Relaxed crystal structures

ZnCl2 (Pna21), relaxed in r2SCAN:
{"group": "Pna2_1", "cell": {"a": 6.437, "b": 7.814, "c": 6.156}, "sites": [["Zn", "4a", 0.079, 0.1251, 0], ["Cl", "4a", 0.0676, 0.119, 0.3703], ["Cl", "4a", 0.0864, 0.6351, 0.3815]]}

ZnCl2 (R-3m), relaxed in r2SCAN:
{"group": "R-3m", "cell": {"a": 3.556, "c": 18.243}, "sites": [["Zn", "3a", 0, 0, 0], ["Cl", "6c", 0, 0, 0.2588]]}

ZnCl2 (Pa-3), relaxed in r2SCAN:
{"group": "Pa-3", "cell": {"a": 6.12}, "sites": [["Zn", "4a", 0, 0, 0], ["Cl", "8c", 0.3466, 0.3466, 0.3466]]}

ZnCl2 (Pbcn), relaxed in r2SCAN:
{"group": "Pbcn", "cell": {"a": 5.65, "b": 7.047, "c": 6.096}, "sites": [["Zn", "4c", 0, 0.1403, 0.25], ["Cl", "8d", 0.2596, 0.3826, 0.4251]]}

ZnCl2 (Pnnm), relaxed in r2SCAN:
{"group": "Pnnm", "cell": {"a": 6.14, "b": 5.774, "c": 3.536}, "sites": [["Zn", "2a", 0, 0, 0], ["Cl", "4g", 0.3399, 0.2766, 0]]}

ZnCl2 (I41/amd), relaxed in r2SCAN:
{"group": "I4_1/amd", "origin": 1, "cell": {"a": 5.143, "c": 10.026}, "sites": [["Zn", "4a", 0, 0, 0], ["Cl", "8e", 0, 0, 0.2287]]}

ZnCl2 (P-31m), relaxed in r2SCAN:
{"group": "P-31m", "cell": {"a": 6.114, "c": 5.578}, "sites": [["Zn", "1a", 0, 0, 0], ["Zn", "2d", "1/3", "2/3", 0.5], ["Cl", "6k", 0.3375, 0, 0.2514]]}

ZnCl2 (Fd-3m), relaxed in r2SCAN:
{"group": "Fd-3m", "origin": 2, "cell": {"a": 10.1}, "sites": [["Zn", "16d", 0.5, 0.5, 0.5], ["Cl", "32e", 0.2561, 0.2561, 0.2561]]}

ZnCl2 (Pnma), relaxed in r2SCAN:
{"group": "Pbnm", "cell": {"a": 5.851, "b": 12.213, "c": 3.553}, "sites": [["Zn", "4c", -0.009, 0.871, 0.25], ["Cl", "4c", 0.7803, 0.2083, 0.25], ["Cl", "4c", 0.2303, 0.0433, 0.25]]}
